Relaxed structures: P63/mmc V2AlC(0001) on Fm-3m Cu(111)

3 cells of V2AlC(0001) on 4 of Cu(111), with [01-10] along [10-1]; the film is strained by +1.2% and +1.2% in the plane and −0.8% along its normal. The learned potential PET-MAD placed the film on the substrate, for up to three pairs of terminations. DFT then relaxed up to 6 Å on each side of the interface, with the rest of the substrate held and the rest of the film rigid, and the same atoms of each slab alone.

The strained slab of P63/mmc V2AlC(0001) alone (6 Al, 6 C and 12 V atoms), relaxed in r2SCAN+rVV10:
24
Lattice="5.0479 0 0 -2.5239 4.3716 0 0 0 24" pbc="T T F"
V 3.348 0.007 6.554
V 0.824 1.464 6.554
V 3.348 2.921 6.554
C 5.031 0.007 7.574
C 2.507 1.464 7.574
C -0.017 2.921 7.574
V 1.667 0.009 8.714
V 4.191 1.466 8.714
V 1.667 2.923 8.714
Al 3.347 0.005 10.872
Al 0.823 1.462 10.872
Al 3.347 2.919 10.872
V 1.665 0.005 13.009
V 4.189 1.462 13.009
V 1.665 2.92 13.009
C 5.03 0.006 14.126
C 2.506 1.463 14.126
C -0.018 2.92 14.126
V 3.349 0.005 15.235
V 0.825 1.462 15.235
V 3.349 2.919 15.235
Al 1.674 0.01 17.431
Al 4.198 1.467 17.431
Al 1.674 2.924 17.431

The interface (6 Al, 6 C, 24 Cu and 12 V atoms), relaxed in r2SCAN+rVV10:
48
Lattice="5.0479 0 0 -2.5239 4.3716 0 0 0 38.4" pbc="T T F"
Cu 1.262 0.724 7.639
Cu 3.787 0.724 7.639
Cu 0.001 2.909 7.639
Cu 2.525 2.909 7.639
Cu 0 1.452 9.667
Cu 2.524 1.452 9.667
Cu -1.262 3.638 9.667
Cu 1.262 3.638 9.667
Cu 0.005 0.002 11.699
Cu 2.529 0.002 11.699
Cu -1.257 2.188 11.699
Cu 1.267 2.188 11.699
Cu 3.806 0.727 13.739
Cu 0.003 2.917 13.748
Cu 2.538 2.91 13.748
Cu 1.279 0.729 13.759
Cu 2.583 1.439 15.802
Cu 0.022 1.47 15.798
Cu -1.265 3.644 15.829
Cu 1.269 3.638 15.773
Cu 1.363 2.17 17.779
Cu 4.982 0.06 17.851
Cu -0.026 4.336 17.893
Cu -1.21 2.228 17.994
Al 3.208 0.907 20.04
Al 0.595 2.36 20.031
Al -1.814 3.769 20.036
V 1.499 0.886 22.156
V -1.028 2.339 22.179
V 1.503 3.797 22.156
C -0.179 0.885 23.268
C 2.34 2.345 23.27
C -0.18 3.804 23.264
V 3.185 0.889 24.381
V 0.664 2.349 24.381
V -1.862 3.808 24.381
Al 1.502 0.888 26.519
Al -1.022 2.345 26.519
Al 1.502 3.802 26.519
V 3.185 0.89 28.664
V 0.661 2.347 28.664
V -1.863 3.805 28.664
C -0.183 0.89 29.78
C 2.341 2.347 29.78
C -0.183 3.804 29.78
V 1.499 0.888 30.823
V -1.025 2.345 30.823
V 1.499 3.802 30.823

The strained slab of P63/mmc V2AlC(0001) alone (6 Al, 6 C and 12 V atoms), relaxed in r2SCAN+rVV10:
24
Lattice="5.0479 0 0 -2.5239 4.3716 0 0 0 24" pbc="T T F"
Al 3.187 0.889 6.646
Al 0.663 2.347 6.646
Al -1.861 3.804 6.646
V 1.504 0.888 8.774
V -1.021 2.345 8.775
V 1.503 3.802 8.775
C -0.179 0.889 9.886
C 2.345 2.346 9.886
C -0.179 3.803 9.886
V 3.188 0.891 10.992
V 0.664 2.348 10.992
V -1.86 3.805 10.992
Al 1.504 0.887 13.126
Al -1.02 2.344 13.126
Al 1.504 3.801 13.126
V 3.186 0.889 15.271
V 0.662 2.347 15.271
V -1.862 3.804 15.271
C -0.181 0.889 16.387
C 2.343 2.346 16.387
C -0.181 3.804 16.387
V 1.5 0.887 17.43
V -1.024 2.344 17.43
V 1.5 3.801 17.43
